Relaxed structures: Pnma Cr3C(001) on P-6m2 WC(11-20)

3 cells of Cr3C(001) on 7 of WC(11-20), with [100] along [1-100]; the film is strained by +0.8% and −3.0% in the plane and +1.6% along its normal. The learned potential PET-MAD placed the film on the substrate, for up to three pairs of terminations. DFT then relaxed up to 6 Å on each side of the interface, with the rest of the substrate held and the rest of the film rigid, and the same atoms of each slab alone.

The interface (92 C, 108 Cr and 56 W atoms), relaxed in r2SCAN+rVV10:
256
Lattice="0 5.0315 0 -19.8301 0 0 0 0 38.4" pbc="T T F"
C -18.413 0.961 7.017
C -15.58 0.961 7.017
C -12.747 0.961 7.017
C -9.914 0.961 7.017
C -7.081 0.961 7.017
C -4.248 0.961 7.017
C -1.416 0.961 7.017
W -16.998 2.423 6.984
W -14.165 2.423 6.984
W -11.332 2.423 6.984
W -8.499 2.423 6.984
W -5.666 2.423 6.984
W -2.833 2.423 6.984
W 0 2.423 6.984
W -16.997 0.006 8.281
W -14.164 0.006 8.281
W -11.331 0.006 8.281
W -8.498 0.006 8.281
W -5.665 0.006 8.281
W -2.832 0.006 8.281
W 0.001 0.006 8.281
C -18.415 3.365 8.313
C -15.582 3.365 8.313
C -12.749 3.365 8.313
C -9.916 3.365 8.313
C -7.083 3.365 8.313
C -4.25 3.365 8.313
C -1.417 3.365 8.313
C -18.415 0.836 9.782
C -15.583 0.836 9.782
C -12.75 0.836 9.782
C -9.917 0.836 9.782
C -7.084 0.836 9.782
C -4.251 0.836 9.782
C -1.418 0.836 9.782
W -16.997 2.526 9.782
W -14.164 2.526 9.782
W -11.332 2.526 9.782
W -8.499 2.526 9.782
W -5.666 2.526 9.782
W -2.833 2.526 9.782
W 0 2.526 9.782
W -16.996 0 11.227
W -14.163 0 11.227
W -11.331 0 11.227
W -8.498 0 11.227
W -5.665 0 11.227
W -2.832 0 11.227
W 0.001 0 11.227
C -18.416 3.351 11.232
C -15.583 3.351 11.232
C -12.75 3.351 11.232
C -9.917 3.351 11.232
C -7.084 3.351 11.232
C -4.252 3.351 11.232
C -1.419 3.351 11.232
C -18.424 0.845 12.676
C -15.583 0.842 12.661
C -12.748 0.836 12.66
C -9.914 0.842 12.66
C -7.072 0.845 12.676
C -4.241 0.845 12.7
C -1.425 0.845 12.7
W -17.003 2.518 12.682
W -14.165 2.51 12.658
W -11.332 2.51 12.658
W -8.494 2.518 12.681
W -5.661 2.521 12.712
W -2.833 2.522 12.721
W -0.005 2.521 12.712
W -16.992 0.001 14.099
W -8.504 0.001 14.098
W -5.667 0.003 14.138
W 0 0.003 14.139
C -15.579 3.348 14.105
C -12.748 3.348 14.09
C -9.917 3.348 14.105
W -14.158 5.02 14.097
W -11.338 5.02 14.097
W -2.833 0.018 14.178
C -18.413 3.359 14.161
C -7.083 3.36 14.16
C -4.243 3.356 14.204
C -1.423 3.356 14.205
C -15.553 0.843 15.537
C -9.943 0.843 15.536
C -18.392 0.86 15.548
C -7.105 0.861 15.547
W -14.137 2.479 15.519
W -11.359 2.479 15.519
C -12.748 0.803 15.563
C -4.255 0.871 15.635
C -1.412 0.871 15.636
W -16.971 2.533 15.6
W -8.526 2.533 15.601
W -19.806 2.527 15.69
W -5.691 2.527 15.689
W -2.833 2.556 15.711
W -16.933 0.028 16.923
W -8.564 0.027 16.923
C -15.451 3.352 16.87
C -10.045 3.35 16.871
C -12.749 3.319 16.973
W -19.736 5.028 16.981
W -14.164 4.985 17.011
W -11.33 4.985 17.009
W -5.762 5.029 16.979
W -2.835 0.065 17.102
C -18.256 3.431 17.157
C -7.239 3.431 17.154
C -4.314 3.447 17.217
C -1.356 3.448 17.218
Cr -18.228 1.836 18.32
Cr -7.28 1.839 18.318
Cr -11.463 2.349 18.272
Cr -14.039 2.351 18.27
Cr -4.783 1.805 18.403
Cr -0.89 1.804 18.4
Cr -2.837 2.955 18.568
Cr -16.188 3.155 18.587
Cr -9.324 3.162 18.596
Cr -16.086 0.791 19.234
Cr -9.424 0.789 19.232
Cr -18.307 4.314 19.168
Cr -7.186 4.314 19.161
Cr -4.749 4.326 19.229
Cr -0.928 4.326 19.229
Cr -14.053 4.679 19.547
Cr -11.47 4.681 19.538
Cr -2.835 0.796 19.708
C -19.462 2.742 19.667
C -6.043 2.739 19.668
C -12.756 2.989 19.77
C -16.079 4.099 20.329
C -9.447 4.099 20.338
C -2.839 3.967 20.401
Cr -19.375 1.004 20.669
Cr -6.141 1.006 20.67
Cr -17.388 2.556 20.742
Cr -14.768 2.556 20.685
Cr -10.752 2.558 20.688
Cr -8.13 2.557 20.741
Cr -12.759 1.194 20.763
Cr -4.147 2.515 20.771
Cr -1.533 2.514 20.769
Cr -17.346 0.029 21.541
Cr -8.169 0.026 21.542
Cr -19.364 3.573 21.492
Cr -6.152 3.573 21.49
Cr -14.852 0.04 21.631
Cr -10.67 0.045 21.627
Cr -4.134 4.995 21.635
Cr -1.547 4.991 21.643
Cr -12.762 3.621 21.673
C -2.84 1.503 21.953
C -16.097 1.585 21.962
C -9.42 1.585 21.962
C -19.349 0.262 22.561
C -12.752 0.332 22.595
C -6.154 0.261 22.56
Cr -18.111 1.818 22.985
Cr -14.033 1.844 23.001
Cr -7.403 1.809 22.986
Cr -4.899 1.806 22.998
Cr -0.784 1.798 23
Cr -11.479 1.854 23.001
Cr -16.068 3.301 22.99
Cr -9.433 3.301 22.99
Cr -2.836 3.26 23.005
Cr -16.081 0.769 23.826
Cr -9.471 0.769 23.826
Cr -2.861 0.769 23.826
Cr -18.096 4.316 23.816
Cr -11.486 4.316 23.816
Cr -4.876 4.316 23.816
Cr -14.012 4.355 23.842
Cr -7.402 4.355 23.842
Cr -0.792 4.355 23.842
C -19.383 2.797 24.253
C -12.773 2.797 24.253
C -6.163 2.797 24.253
C -16.034 4.077 24.854
C -9.424 4.077 24.854
C -2.814 4.077 24.854
Cr -19.328 1.074 25.28
Cr -12.719 1.074 25.28
Cr -6.108 1.074 25.28
Cr -14.796 2.517 25.264
Cr -8.186 2.517 25.264
Cr -1.576 2.517 25.264
Cr -17.322 2.561 25.289
Cr -10.712 2.561 25.289
Cr -4.102 2.561 25.289
Cr -17.321 0.044 26.089
Cr -14.796 0.002 26.113
Cr -10.711 0.044 26.089
Cr -8.187 0.002 26.113
Cr -4.101 0.044 26.089
Cr -1.576 0.002 26.113
Cr -19.332 3.591 26.098
Cr -12.722 3.591 26.098
Cr -6.112 3.591 26.098
C -16.046 1.565 26.569
C -9.435 1.565 26.569
C -2.825 1.565 26.569
C -19.359 0.281 27.104
C -12.748 0.281 27.104
C -6.139 0.281 27.104
Cr -18.079 1.827 27.522
Cr -14.021 1.827 27.507
Cr -11.469 1.827 27.522
Cr -7.411 1.827 27.507
Cr -4.859 1.827 27.522
Cr -0.801 1.827 27.507
Cr -16.048 3.314 27.551
Cr -9.438 3.314 27.551
Cr -2.828 3.314 27.551
Cr -16.048 0.76 28.439
Cr -9.438 0.76 28.439
Cr -2.828 0.76 28.439
Cr -18.079 4.383 28.391
Cr -14.018 4.384 28.398
Cr -11.47 4.383 28.391
Cr -7.408 4.384 28.398
Cr -4.859 4.383 28.391
Cr -0.798 4.384 28.398
C -19.359 2.811 28.69
C -12.749 2.811 28.69
C -6.139 2.811 28.69
C -16.049 4.035 29.447
C -9.439 4.035 29.447
C -2.829 4.035 29.447
Cr -19.353 1.111 29.832
Cr -12.743 1.111 29.832
Cr -6.133 1.111 29.832
Cr -17.358 2.532 29.766
Cr -14.738 2.53 29.761
Cr -10.748 2.532 29.766
Cr -8.128 2.53 29.761
Cr -4.138 2.532 29.766
Cr -1.518 2.53 29.761
Cr -19.352 3.518 30.53
Cr -12.742 3.518 30.53
Cr -6.132 3.518 30.53
Cr -17.42 0.065 30.614
Cr -14.674 0.064 30.612
Cr -10.81 0.065 30.614
Cr -8.064 0.064 30.612
Cr -4.2 0.065 30.614
Cr -1.454 0.064 30.612
C -16.047 1.402 30.584
C -9.437 1.402 30.584
C -2.827 1.402 30.584
C -19.351 0.096 31.408
C -12.741 0.096 31.408
C -6.131 0.096 31.408

The strained slab of Pnma Cr3C(001) alone (36 C and 108 Cr atoms), relaxed in r2SCAN+rVV10:
144
Lattice="0 5.0315 0 -19.8301 0 0 0 0 26.88" pbc="T T F"
Cr -16.081 3.288 7.019
Cr -9.444 3.279 7.018
Cr -14.06 1.549 7.135
Cr -4.771 1.692 7.11
Cr -0.925 1.701 7.111
Cr -2.852 3.36 7.064
Cr -18.239 1.447 7.152
Cr -7.299 1.44 7.15
Cr -11.518 1.488 7.152
Cr -16.11 0.915 7.841
Cr -9.421 0.909 7.835
Cr -18.036 4.295 7.83
Cr -11.423 4.328 7.814
Cr -7.49 4.292 7.828
Cr -14.091 4.371 7.801
Cr -4.865 4.46 7.797
Cr -0.828 4.473 7.799
Cr -2.853 0.922 7.981
C -19.42 2.83 8.182
C -12.774 2.806 8.177
C -6.109 2.822 8.18
C -16.056 4.101 8.781
C -9.461 4.096 8.781
C -2.846 4.099 8.852
Cr -19.363 1.048 9.226
Cr -12.759 1.02 9.229
Cr -6.159 1.041 9.225
Cr -17.354 2.525 9.227
Cr -14.761 2.534 9.21
Cr -10.761 2.523 9.213
Cr -8.169 2.516 9.219
Cr -4.172 2.581 9.243
Cr -1.525 2.58 9.237
Cr -17.325 0.009 10.077
Cr -14.813 0.015 10.074
Cr -10.713 0.011 10.072
Cr -8.199 0.003 10.083
Cr -4.125 0.028 10.101
Cr -1.57 0.027 10.105
Cr -19.372 3.548 10.089
Cr -12.766 3.527 10.084
Cr -6.157 3.545 10.087
C -2.847 1.568 10.45
C -16.058 1.568 10.483
C -9.463 1.565 10.484
C -19.359 0.27 11.087
C -12.753 0.256 11.08
C -6.15 0.268 11.086
Cr -18.1 1.812 11.508
Cr -14.021 1.796 11.512
Cr -11.496 1.804 11.511
Cr -7.417 1.802 11.508
Cr -4.894 1.816 11.514
Cr -0.795 1.807 11.516
Cr -16.056 3.29 11.511
Cr -9.45 3.287 11.511
Cr -2.84 3.292 11.505
Cr -16.084 0.762 12.33
Cr -9.474 0.762 12.33
Cr -2.864 0.762 12.33
Cr -18.099 4.309 12.32
Cr -14.015 4.348 12.345
Cr -11.489 4.309 12.32
Cr -7.405 4.348 12.345
Cr -4.879 4.309 12.32
Cr -0.795 4.348 12.345
C -19.386 2.791 12.757
C -12.776 2.791 12.757
C -6.166 2.791 12.757
C -16.037 4.07 13.358
C -9.427 4.07 13.358
C -2.817 4.07 13.358
Cr -19.331 1.067 13.783
Cr -12.721 1.067 13.783
Cr -6.111 1.067 13.783
Cr -14.799 2.51 13.768
Cr -8.189 2.51 13.768
Cr -1.579 2.51 13.768
Cr -17.325 2.554 13.793
Cr -10.715 2.554 13.793
Cr -4.105 2.554 13.793
Cr -17.324 0.037 14.592
Cr -10.714 0.037 14.592
Cr -4.104 0.037 14.592
Cr -19.335 3.584 14.601
Cr -12.725 3.584 14.601
Cr -6.115 3.584 14.601
Cr -14.799 5.027 14.616
Cr -8.189 5.027 14.616
Cr -1.579 5.027 14.616
C -16.048 1.558 15.073
C -9.438 1.558 15.073
C -2.828 1.558 15.073
C -19.361 0.274 15.608
C -12.751 0.274 15.608
C -6.141 0.274 15.608
Cr -18.082 1.82 16.026
Cr -14.024 1.821 16.011
Cr -11.472 1.82 16.026
Cr -7.414 1.821 16.011
Cr -4.862 1.82 16.026
Cr -0.804 1.821 16.011
Cr -16.051 3.308 16.054
Cr -9.441 3.308 16.054
Cr -2.831 3.308 16.054
Cr -16.051 0.754 16.943
Cr -9.441 0.754 16.943
Cr -2.831 0.754 16.943
Cr -18.082 4.377 16.895
Cr -14.021 4.377 16.902
Cr -11.472 4.377 16.895
Cr -7.411 4.377 16.902
Cr -4.862 4.377 16.895
Cr -0.801 4.377 16.902
C -19.362 2.805 17.194
C -12.752 2.805 17.194
C -6.141 2.805 17.194
C -16.052 4.029 17.95
C -9.442 4.029 17.95
C -2.832 4.029 17.95
Cr -19.355 1.104 18.336
Cr -12.745 1.104 18.336
Cr -6.135 1.104 18.336
Cr -17.361 2.526 18.27
Cr -14.741 2.523 18.265
Cr -10.751 2.526 18.27
Cr -8.131 2.523 18.265
Cr -4.141 2.526 18.27
Cr -1.521 2.523 18.265
Cr -19.355 3.511 19.034
Cr -12.745 3.511 19.034
Cr -6.135 3.511 19.034
Cr -17.422 0.058 19.117
Cr -14.677 0.058 19.115
Cr -10.813 0.058 19.117
Cr -8.067 0.058 19.115
Cr -4.202 0.058 19.117
Cr -1.457 0.058 19.115
C -16.05 1.396 19.087
C -9.44 1.396 19.087
C -2.83 1.396 19.087
C -19.354 0.09 19.911
C -12.744 0.09 19.911
C -6.134 0.09 19.911

The interface (92 C, 108 Cr and 56 W atoms), relaxed in r2SCAN+rVV10:
256
Lattice="0 5.0315 0 -19.8301 0 0 0 0 38.4" pbc="T T F"
C -18.413 0.961 7.337
C -15.58 0.961 7.337
C -12.747 0.961 7.337
C -9.914 0.961 7.337
C -7.081 0.961 7.337
C -4.248 0.961 7.337
C -1.416 0.961 7.337
W -16.998 2.423 7.305
W -14.165 2.423 7.305
W -11.332 2.423 7.305
W -8.499 2.423 7.305
W -5.666 2.423 7.305
W -2.833 2.423 7.305
W 0 2.423 7.305
W -16.997 0.006 8.601
W -14.164 0.006 8.601
W -11.331 0.006 8.601
W -8.498 0.006 8.601
W -5.665 0.006 8.601
W -2.832 0.006 8.601
W 0.001 0.006 8.601
C -18.415 3.365 8.633
C -15.582 3.365 8.633
C -12.749 3.365 8.633
C -9.916 3.365 8.633
C -7.083 3.365 8.633
C -4.25 3.365 8.633
C -1.417 3.365 8.633
C -18.415 0.836 10.102
C -15.583 0.836 10.102
C -12.75 0.836 10.102
C -9.917 0.836 10.102
C -7.084 0.836 10.102
C -4.251 0.836 10.102
C -1.418 0.836 10.102
W -16.997 2.526 10.102
W -14.164 2.526 10.102
W -11.332 2.526 10.102
W -8.499 2.526 10.102
W -5.666 2.526 10.102
W -2.833 2.526 10.102
W 0 2.526 10.102
W -16.996 0 11.547
W -14.163 0 11.547
W -11.331 0 11.547
W -8.498 0 11.547
W -5.665 0 11.547
W -2.832 0 11.547
W 0.001 0 11.547
C -18.416 3.351 11.552
C -15.583 3.351 11.552
C -12.75 3.351 11.552
C -9.917 3.351 11.552
C -7.084 3.351 11.552
C -4.252 3.351 11.552
C -1.419 3.351 11.552
C -18.411 0.837 12.996
C -15.581 0.833 13.008
C -12.751 0.837 12.996
C -9.909 0.846 12.99
C -1.422 0.846 12.99
C -7.076 0.854 12.994
C -4.256 0.854 12.994
W -16.997 2.51 13.009
W -14.166 2.51 13.009
W -11.33 2.514 12.995
W -8.494 2.526 13.01
W -5.666 2.529 13.027
W -2.839 2.526 13.01
W -0.002 2.514 12.996
W -8.491 0.021 14.434
W -5.666 0.019 14.443
W -2.841 0.021 14.435
C -9.898 3.36 14.448
C -1.435 3.36 14.448
W -11.328 5.029 14.43
W -0.004 5.029 14.43
C -18.412 3.345 14.452
C -15.581 3.337 14.474
C -12.751 3.345 14.452
C -7.073 3.374 14.492
C -4.26 3.374 14.492
W -16.997 5.015 14.465
W -14.166 5.015 14.465
C -18.426 0.813 15.899
C -12.737 0.813 15.898
C -9.901 0.869 15.875
C -7.075 0.889 15.876
C -4.258 0.889 15.876
C -1.431 0.869 15.876
W -17.009 2.489 15.93
W -14.153 2.489 15.93
W -11.325 2.505 15.878
W -0.007 2.505 15.878
W -8.488 2.569 15.943
W -2.845 2.569 15.943
C -15.581 0.81 15.97
W -5.666 2.561 16.037
C -9.956 3.396 17.25
W -8.502 0.094 17.29
W -5.667 0.07 17.282
W -2.831 0.094 17.29
C -18.465 3.319 17.319
C -12.698 3.319 17.319
C -15.581 3.352 17.308
C -1.377 3.396 17.25
W -11.294 5.001 17.298
W -0.038 5.001 17.299
W -17.037 5.006 17.384
W -14.125 5.006 17.385
C -7.152 3.524 17.563
C -4.181 3.523 17.563
Cr -11.214 2.416 18.656
Cr -0.122 2.417 18.655
Cr -7.005 1.922 18.808
Cr -4.33 1.922 18.809
Cr -17.453 2.321 18.773
Cr -13.714 2.322 18.772
C -18.72 0.745 18.894
C -12.447 0.744 18.89
Cr -9.036 3.217 18.936
Cr -2.3 3.217 18.935
Cr -15.583 3.494 19.227
C -5.668 0.637 19.254
Cr -9.073 0.943 19.645
Cr -2.264 0.942 19.646
Cr -15.584 1.002 19.638
Cr -7.016 4.402 19.653
Cr -4.32 4.402 19.653
Cr -11.061 4.717 19.904
Cr -0.276 4.717 19.906
Cr -17.515 4.738 19.992
Cr -13.652 4.74 19.993
C -5.668 2.979 20.109
C -18.819 3.149 20.209
C -12.348 3.149 20.209
C -8.987 4.258 20.697
C -2.345 4.257 20.696
C -15.581 4.342 21.001
Cr -5.667 1.223 21.111
Cr -18.9 1.353 21.117
Cr -12.263 1.352 21.115
Cr -10.271 2.743 21.164
Cr -7.711 2.7 21.18
Cr -3.624 2.703 21.184
Cr -1.065 2.738 21.159
Cr -14.29 2.773 21.248
Cr -16.876 2.777 21.251
Cr -5.671 3.774 21.932
Cr -10.201 0.223 22.048
Cr -7.739 0.209 21.998
Cr -3.597 0.21 21.996
Cr -1.133 0.221 22.05
Cr -16.848 0.296 22.134
Cr -14.316 0.294 22.138
Cr -18.908 3.823 22.096
Cr -12.264 3.823 22.096
C -8.984 1.786 22.437
C -2.35 1.784 22.436
C -15.582 1.826 22.48
C -18.889 0.547 23.019
C -12.261 0.547 23.018
C -5.658 0.468 22.993
Cr -6.919 2.023 23.429
Cr -4.409 2.035 23.42
Cr -0.329 2.047 23.459
Cr -17.633 2.075 23.478
Cr -13.527 2.065 23.483
Cr -11 2.058 23.454
Cr -15.573 3.541 23.48
Cr -8.951 3.511 23.474
Cr -2.361 3.51 23.475
Cr -15.597 1.006 24.293
Cr -8.987 1.006 24.293
Cr -2.377 1.006 24.293
Cr -17.613 4.552 24.282
Cr -13.528 4.591 24.308
Cr -11.003 4.552 24.282
Cr -6.918 4.591 24.308
Cr -4.393 4.552 24.282
Cr -0.308 4.591 24.308
C -18.899 3.034 24.719
C -12.289 3.034 24.719
C -5.679 3.034 24.719
C -15.55 4.314 25.32
C -8.94 4.314 25.32
C -2.33 4.314 25.32
Cr -18.845 1.311 25.746
Cr -12.235 1.311 25.746
Cr -5.625 1.311 25.746
Cr -14.312 2.753 25.73
Cr -7.702 2.753 25.73
Cr -1.092 2.753 25.73
Cr -16.839 2.797 25.755
Cr -10.229 2.797 25.755
Cr -3.619 2.797 25.755
Cr -16.823 0.257 26.602
Cr -14.312 0.262 26.604
Cr -10.213 0.257 26.602
Cr -7.702 0.262 26.604
Cr -3.603 0.257 26.602
Cr -1.092 0.262 26.604
Cr -18.875 3.828 26.553
Cr -12.265 3.828 26.553
Cr -5.655 3.828 26.553
C -15.569 1.798 27.034
C -8.959 1.798 27.034
C -2.349 1.798 27.034
C -18.871 0.513 27.562
C -12.261 0.513 27.562
C -5.651 0.513 27.562
Cr -17.622 2.072 28.02
Cr -13.507 2.076 28.01
Cr -11.012 2.072 28.02
Cr -6.897 2.076 28.01
Cr -4.402 2.072 28.02
Cr -0.287 2.076 28.01
Cr -15.561 3.535 28.02
Cr -8.951 3.535 28.02
Cr -2.341 3.535 28.02
Cr -15.561 1 28.908
Cr -8.951 1 28.908
Cr -2.341 1 28.908
Cr -17.62 4.602 28.865
Cr -13.51 4.602 28.863
Cr -11.01 4.602 28.865
Cr -6.9 4.602 28.863
Cr -4.4 4.602 28.865
Cr -0.29 4.602 28.863
C -18.872 3.001 29.311
C -12.262 3.001 29.311
C -5.652 3.001 29.311
C -15.564 4.238 29.876
C -8.954 4.238 29.876
C -2.344 4.238 29.876
Cr -18.875 1.262 30.348
Cr -12.265 1.262 30.348
Cr -5.654 1.262 30.348
Cr -16.901 2.761 30.273
Cr -14.231 2.759 30.272
Cr -10.291 2.761 30.273
Cr -7.621 2.759 30.272
Cr -3.681 2.761 30.273
Cr -1.011 2.759 30.272
Cr -16.914 0.265 30.96
Cr -14.225 0.261 30.97
Cr -10.304 0.265 30.96
Cr -7.614 0.261 30.97
Cr -3.694 0.265 30.96
Cr -1.004 0.261 30.97
C -15.566 1.629 31.027
C -8.956 1.629 31.027
C -2.346 1.629 31.027
Cr -18.877 3.905 31.076
Cr -12.267 3.905 31.076
Cr -5.657 3.905 31.076

The strained slab of Pnma Cr3C(001) alone (36 C and 108 Cr atoms), relaxed in r2SCAN+rVV10:
144
Lattice="0 5.0315 0 -19.8301 0 0 0 0 25.6" pbc="T T F"
C -18.892 0.761 6.757
C -12.282 0.761 6.757
C -5.671 0.761 6.757
Cr -15.588 3.568 6.789
Cr -8.979 3.568 6.789
Cr -2.368 3.568 6.789
Cr -17.522 2.107 6.863
Cr -13.652 2.107 6.863
Cr -10.912 2.106 6.863
Cr -7.042 2.107 6.863
Cr -4.301 2.107 6.863
Cr -0.432 2.107 6.863
Cr -17.585 4.654 7.557
Cr -13.588 4.656 7.558
Cr -10.975 4.654 7.557
Cr -6.978 4.656 7.558
Cr -4.365 4.654 7.557
Cr -0.368 4.655 7.558
Cr -15.587 1.155 7.654
Cr -8.977 1.154 7.653
Cr -2.367 1.154 7.654
C -18.891 3.173 7.963
C -12.281 3.173 7.963
C -5.671 3.174 7.963
C -15.584 4.359 8.568
C -8.974 4.359 8.568
C -2.364 4.359 8.568
Cr -18.889 1.359 8.941
Cr -12.279 1.359 8.941
Cr -5.669 1.36 8.941
Cr -16.872 2.811 8.996
Cr -14.3 2.808 8.99
Cr -10.262 2.811 8.996
Cr -7.69 2.808 8.99
Cr -3.652 2.811 8.996
Cr -1.08 2.808 8.99
Cr -16.859 0.283 9.837
Cr -14.309 0.281 9.84
Cr -10.249 0.283 9.836
Cr -7.699 0.281 9.84
Cr -3.639 0.283 9.836
Cr -1.089 0.281 9.84
Cr -18.894 3.843 9.829
Cr -12.284 3.843 9.829
Cr -5.674 3.843 9.829
C -15.584 1.828 10.227
C -8.974 1.828 10.227
C -2.364 1.828 10.227
C -18.882 0.565 10.813
C -12.272 0.565 10.813
C -5.662 0.565 10.813
Cr -17.627 2.094 11.248
Cr -11.017 2.094 11.248
Cr -4.407 2.094 11.248
Cr -13.537 2.084 11.252
Cr -6.927 2.084 11.252
Cr -0.317 2.084 11.252
Cr -15.575 3.566 11.263
Cr -8.965 3.566 11.263
Cr -2.355 3.566 11.263
Cr -15.6 1.045 12.074
Cr -8.99 1.045 12.074
Cr -2.38 1.045 12.074
Cr -17.615 4.592 12.063
Cr -13.531 4.631 12.089
Cr -11.005 4.592 12.063
Cr -6.921 4.631 12.089
Cr -4.395 4.592 12.063
Cr -0.311 4.631 12.089
C -18.902 3.073 12.5
C -12.292 3.073 12.5
C -5.682 3.073 12.5
C -15.553 4.353 13.101
C -8.943 4.353 13.101
C -2.333 4.353 13.101
Cr -18.848 1.35 13.527
Cr -12.237 1.35 13.527
Cr -5.627 1.35 13.527
Cr -16.841 2.837 13.536
Cr -14.315 2.793 13.511
Cr -10.231 2.837 13.536
Cr -7.705 2.793 13.511
Cr -3.621 2.837 13.536
Cr -1.095 2.793 13.511
Cr -18.878 3.867 14.335
Cr -12.268 3.867 14.335
Cr -5.658 3.867 14.335
Cr -16.826 0.297 14.383
Cr -14.314 0.301 14.385
Cr -10.216 0.297 14.383
Cr -7.704 0.301 14.385
Cr -3.606 0.297 14.383
Cr -1.094 0.301 14.385
C -15.572 1.837 14.815
C -8.962 1.837 14.815
C -2.352 1.837 14.815
C -18.874 0.553 15.343
C -12.264 0.553 15.343
C -5.654 0.553 15.343
Cr -17.625 2.111 15.801
Cr -13.51 2.116 15.791
Cr -11.015 2.111 15.801
Cr -6.9 2.116 15.791
Cr -4.405 2.111 15.801
Cr -0.29 2.116 15.791
Cr -15.563 3.575 15.801
Cr -8.954 3.575 15.801
Cr -2.343 3.575 15.801
Cr -17.623 4.642 16.646
Cr -13.513 4.641 16.644
Cr -11.013 4.642 16.646
Cr -6.902 4.641 16.644
Cr -4.403 4.642 16.646
Cr -0.292 4.641 16.644
Cr -15.563 1.04 16.689
Cr -8.954 1.04 16.689
Cr -2.343 1.04 16.689
C -18.875 3.041 17.092
C -12.265 3.041 17.092
C -5.655 3.041 17.092
C -15.566 4.278 17.657
C -8.956 4.278 17.657
C -2.346 4.278 17.657
Cr -18.877 1.302 18.129
Cr -12.267 1.302 18.129
Cr -5.657 1.302 18.129
Cr -16.904 2.8 18.054
Cr -14.233 2.799 18.053
Cr -10.294 2.8 18.054
Cr -7.623 2.799 18.053
Cr -3.684 2.8 18.054
Cr -1.013 2.799 18.053
Cr -16.917 0.305 18.741
Cr -10.307 0.305 18.741
Cr -3.697 0.305 18.741
Cr -14.227 0.3 18.751
Cr -7.617 0.3 18.751
Cr -1.007 0.3 18.751
C -15.569 1.669 18.808
C -8.959 1.669 18.808
C -2.349 1.669 18.808
Cr -18.88 3.944 18.857
Cr -12.27 3.944 18.857
Cr -5.659 3.944 18.857
